Relaxed structures: P-3m1 BaMg2Bi2(10-11) on I-42d CuBSe2(110)

3 cells of BaMg2Bi2(10-11) on 4 of CuBSe2(110), with [1-10-1] along [3-3-1]; the film is strained by +4.0% and +2.4% in the plane and −1.2% along its normal. The learned potential PET-MAD placed the film on the substrate, for up to three pairs of terminations. DFT then relaxed up to 6 Å on each side of the interface, with the rest of the substrate held and the rest of the film rigid, and the same atoms of each slab alone.

The interface (40 B, 18 Ba, 36 Bi, 40 Cu, 36 Mg and 80 Se atoms), relaxed in r2SCAN+rVV10:
250
Lattice="3.0293 11.7986 0 -12.1904 0 0 0 0 53.76" pbc="T T F"
Se -6.961 0.95 7.015
Se -0.866 0.95 7.015
Se -8.494 6.85 7.015
Se -2.399 6.85 7.015
Se -10.87 3.395 7.669
Se -4.774 3.395 7.669
Se -6.307 9.294 7.669
Se -0.212 9.294 7.669
Cu -10.297 5.713 7.946
Cu -4.202 5.713 7.946
Cu -5.735 11.612 7.946
Cu 0.361 11.612 7.946
B -6.628 2.562 8.014
B -0.532 2.562 8.014
B -8.161 8.461 8.014
B -2.066 8.461 8.014
Cu -6.224 0.221 9.18
Cu -0.129 0.221 9.18
Se -7.854 3.617 9.211
Se -1.758 3.617 9.211
Cu -7.757 6.121 9.18
Cu -1.662 6.121 9.18
Se -9.386 9.516 9.211
Se -3.291 9.516 9.211
B -9.831 2.938 9.39
B -3.735 2.938 9.39
B -5.268 8.837 9.39
B 0.827 8.837 9.39
Se -10.009 0.868 9.598
Se -3.914 0.868 9.598
Se -5.447 6.767 9.598
Se 0.648 6.767 9.598
Se -10.724 3.819 11.09
Se -4.629 3.819 11.09
Se -6.162 9.718 11.09
Se -0.066 9.718 11.09
Cu -6.827 2.962 11.271
Cu -0.732 2.962 11.271
B -4.588 5.894 11.269
B 1.508 5.894 11.269
Cu -8.36 8.861 11.271
Cu -2.265 8.861 11.271
B -6.12 11.793 11.269
B -0.025 11.793 11.269
Se -7.158 0.606 11.404
Se -1.063 0.606 11.404
Se -8.691 6.506 11.404
Se -2.596 6.506 11.404
Se -10.201 0.601 12.948
Se -4.106 0.601 12.948
Se -5.639 6.501 12.948
Se 0.456 6.501 12.948
B -6.095 0 13.12
B 0 0 13.12
Cu -9.909 2.95 13.12
Cu -3.814 2.95 13.12
B -7.628 5.899 13.12
B -1.533 5.899 13.12
Cu -5.347 8.849 13.12
Cu 0.748 8.849 13.12
Se -7.71 3.823 13.292
Se -1.615 3.823 13.292
Se -9.243 9.722 13.292
Se -3.148 9.722 13.292
Se -6.944 0.874 14.813
Se -0.848 0.874 14.813
Se -8.476 6.773 14.813
Se -2.381 6.773 14.813
Cu -9.143 0 14.985
Cu -3.048 0 14.985
B -6.862 2.95 14.985
B -0.766 2.95 14.985
Cu -4.58 5.899 14.985
Cu 1.515 5.899 14.985
B -8.395 8.849 14.985
B -2.299 8.849 14.985
Se -10.968 3.551 15.157
Se -4.873 3.551 15.157
Se -6.406 9.45 15.157
Se -0.311 9.45 15.157
Se -7.92 3.551 16.677
Se -1.825 3.551 16.677
Se -9.453 9.45 16.677
Se -3.358 9.45 16.677
Cu -6.095 0 16.849
Cu 0 0 16.849
B -9.909 2.95 16.849
B -3.814 2.95 16.849
Cu -7.628 5.899 16.849
Cu -1.533 5.899 16.849
B -5.347 8.849 16.849
B 0.748 8.849 16.849
Se -9.991 0.874 17.021
Se -3.896 0.874 17.021
Se -5.429 6.773 17.021
Se 0.666 6.773 17.021
Se -10.758 3.823 18.542
Se -4.662 3.823 18.542
Se -6.195 9.722 18.542
Se -0.1 9.722 18.542
B -9.143 0 18.714
B -3.048 0 18.714
Cu -6.862 2.95 18.714
Cu -0.766 2.95 18.714
B -4.58 5.899 18.714
B 1.515 5.899 18.714
Cu -8.395 8.849 18.714
Cu -2.299 8.849 18.714
Se -7.154 0.601 18.886
Se -1.059 0.601 18.886
Se -8.687 6.501 18.886
Se -2.592 6.501 18.886
Se -10.203 0.578 20.428
Se -4.128 0.611 20.403
Se -5.654 6.507 20.413
Se 0.455 6.504 20.426
Cu -9.889 2.935 20.548
Cu -3.829 2.979 20.608
B -7.646 5.89 20.597
B -1.537 5.887 20.563
Cu -5.348 8.866 20.594
Cu 0.732 8.862 20.606
B -9.167 11.762 20.557
B -3.082 11.78 20.561
Se -7.705 3.818 20.741
Se -1.612 3.816 20.731
Se -9.246 9.686 20.752
Se -3.136 9.713 20.753
Se -6.948 0.887 22.232
Se -0.849 0.862 22.212
Se -2.373 6.794 22.236
Se -8.418 6.734 22.334
B -0.701 2.938 22.408
B -6.8 2.971 22.424
B -8.334 8.808 22.424
B -2.221 8.869 22.446
Cu 1.504 6.003 22.536
Cu -3.19 0.469 22.633
Se -10.939 3.587 22.583
Se -4.873 3.693 22.633
Cu -4.692 6.295 22.629
Se -6.401 9.572 22.625
Cu -9.27 0.328 22.717
Se -0.286 9.625 22.654
B -3.576 2.432 23.567
B -9.717 2.439 23.686
B -5.175 8.372 23.69
B 0.879 8.558 23.877
Cu -1.335 5.642 23.993
Cu -8.975 11.611 24.012
Cu -2.854 11.566 23.992
Se -7.925 3.338 24.125
Se -1.782 3.315 24.114
Se -9.414 9.3 24.173
Se -3.336 9.251 24.157
Se 0.614 6.782 24.601
Cu -7.708 5.719 24.687
Se -5.578 6.81 24.724
Se -10.161 0.93 24.835
Se -4.069 0.985 24.804
Mg -8.667 8.676 26.884
Mg -2.542 0.785 27.108
Mg -5.6 4.702 27.297
Bi -8.32 5.796 27.378
Bi 0.806 9.711 27.417
Ba -8.854 2.136 27.638
Ba -2.829 9.957 27.642
Bi -5.279 1.849 27.691
Ba 0.183 6.035 27.746
Bi -6.458 10.299 27.816
Bi -0.316 2.443 27.889
Bi -3.358 6.367 27.928
Mg -2.949 3.54 28.834
Mg -6.08 7.526 28.785
Mg -9.122 11.383 28.777
Mg -8.694 5.469 30.403
Mg 0.454 9.408 30.354
Mg -5.67 1.484 30.554
Bi -8.383 2.574 31.169
Bi 0.788 6.502 31.177
Bi -2.285 10.395 31.175
Ba 0.16 2.846 31.426
Ba -2.891 6.789 31.44
Ba -5.962 10.723 31.385
Bi -3.492 3.167 31.68
Bi -6.545 7.1 31.68
Bi 2.591 11.033 31.68
Mg -3.164 0.28 32.478
Mg -6.218 4.212 32.478
Mg -9.272 8.145 32.478
Mg -8.732 2.261 34.114
Mg 0.405 6.194 34.114
Mg -2.649 10.127 34.114
Bi 0.73 3.304 34.91
Bi -2.324 7.236 34.91
Bi -5.377 11.169 34.91
Ba -2.932 3.611 35.146
Ba -5.986 7.544 35.146
Ba -9.04 11.477 35.146
Bi -6.591 3.915 35.383
Bi -9.645 7.848 35.383
Bi -0.508 11.781 35.383
Mg -6.263 1.027 36.18
Mg -9.317 4.96 36.18
Mg -0.18 8.893 36.18
Mg 0.359 3.009 37.817
Mg -2.695 6.941 37.817
Mg -5.748 10.874 37.817
Bi -11.506 0.118 38.613
Bi -2.369 4.051 38.613
Bi -5.423 7.984 38.613
Ba -2.978 0.426 38.849
Ba -6.032 4.359 38.849
Ba -9.085 8.291 38.849
Bi -6.636 0.73 39.085
Bi -9.69 4.662 39.085
Bi -0.553 8.595 39.085
Mg -9.363 1.774 39.883
Mg -0.226 5.707 39.883
Mg -3.28 9.64 39.883
Mg -2.74 3.756 41.519
Mg -5.794 7.689 41.519
Mg -8.848 11.622 41.519
Bi -2.415 0.866 42.315
Bi -5.468 4.798 42.315
Bi -8.522 8.731 42.315
Ba -6.077 1.173 42.551
Ba -9.131 5.106 42.551
Ba 0.006 9.039 42.551
Bi -9.758 1.468 42.809
Bi -0.622 5.401 42.809
Bi -3.675 9.334 42.809
Mg -0.302 2.498 43.634
Mg -3.355 6.431 43.634
Mg -6.409 10.363 43.634
Mg -2.909 0.484 45.196
Mg -5.963 4.417 45.196
Mg -9.017 8.35 45.196
Bi -5.543 1.591 46.092
Bi -8.597 5.524 46.092
Bi 0.54 9.457 46.092
Ba -9.187 1.911 46.263
Ba -0.05 5.844 46.263
Ba -3.104 9.777 46.263
Bi -0.665 2.219 46.541
Bi -3.719 6.151 46.541
Bi -6.772 10.084 46.541
Mg -3.347 3.292 46.734
Mg -6.401 7.225 46.734
Mg 2.736 11.158 46.734

The strained slab of P-3m1 BaMg2Bi2(10-11) alone (18 Ba, 36 Bi and 36 Mg atoms), relaxed in r2SCAN+rVV10:
90
Lattice="3.0293 11.7986 0 -12.1904 0 0 0 0 33.6" pbc="T T F"
Mg -2.606 0.783 7.064
Mg -5.66 4.715 7.064
Mg -8.713 8.648 7.065
Bi -5.3 1.843 7.246
Bi -8.354 5.776 7.247
Bi 0.783 9.709 7.247
Ba -8.95 2.164 7.551
Ba 0.19 6.099 7.551
Ba -2.864 10.031 7.551
Bi -0.391 2.499 7.677
Bi -3.445 6.432 7.677
Bi -6.499 10.365 7.677
Mg -3.043 3.593 8.616
Mg -6.097 7.526 8.616
Mg -9.15 11.459 8.617
Mg -5.666 1.56 10.178
Mg -8.719 5.493 10.178
Mg 0.417 9.426 10.178
Bi -8.397 2.592 10.988
Bi 0.739 6.526 10.988
Bi -2.314 10.458 10.988
Ba 0.115 2.891 11.232
Ba -2.939 6.824 11.232
Ba -5.992 10.756 11.232
Bi -3.534 3.208 11.491
Bi -6.587 7.141 11.491
Bi 2.549 11.073 11.491
Mg -3.206 0.32 12.289
Mg -6.26 4.253 12.289
Mg -9.314 8.185 12.289
Mg -8.774 2.301 13.925
Mg 0.362 6.234 13.925
Mg -2.691 10.167 13.925
Bi 0.688 3.344 14.721
Bi -2.366 7.277 14.721
Bi -5.419 11.21 14.721
Ba -2.974 3.651 14.957
Ba -6.028 7.584 14.957
Ba -9.082 11.517 14.957
Bi -3.579 0.022 15.193
Bi -6.633 3.955 15.193
Bi -9.687 7.888 15.193
Mg -6.305 1.067 15.991
Mg -9.359 5 15.991
Mg -0.222 8.933 15.991
Mg 0.317 3.049 17.628
Mg -2.737 6.982 17.628
Mg -5.79 10.915 17.628
Bi -11.548 0.158 18.424
Bi -2.411 4.091 18.424
Bi -5.465 8.024 18.424
Ba -3.02 0.466 18.659
Ba -6.074 4.399 18.659
Ba -9.127 8.332 18.659
Bi -6.678 0.77 18.896
Bi -9.732 4.703 18.896
Bi -0.595 8.636 18.896
Mg -9.405 1.815 19.694
Mg -0.268 5.748 19.694
Mg -3.322 9.68 19.694
Mg -2.782 3.796 21.33
Mg -5.836 7.729 21.33
Mg -8.89 11.662 21.33
Bi -2.457 0.906 22.126
Bi -5.51 4.839 22.126
Bi -8.564 8.772 22.126
Ba -6.119 1.214 22.362
Ba -9.173 5.146 22.362
Ba -0.036 9.079 22.362
Bi -9.8 1.508 22.619
Bi -0.664 5.441 22.619
Bi -3.717 9.374 22.619
Mg -0.344 2.538 23.445
Mg -3.397 6.471 23.445
Mg -6.451 10.404 23.445
Mg -2.951 0.525 25.006
Mg -6.005 4.458 25.006
Mg -9.059 8.39 25.006
Bi -5.585 1.631 25.903
Bi -8.639 5.564 25.903
Bi 0.498 9.497 25.903
Ba -9.229 1.951 26.074
Ba -0.092 5.884 26.074
Ba -3.146 9.817 26.074
Bi -0.707 2.259 26.352
Bi -3.761 6.192 26.352
Bi -6.814 10.124 26.352
Mg -3.389 3.332 26.545
Mg -6.443 7.265 26.545
Mg 2.694 11.198 26.545
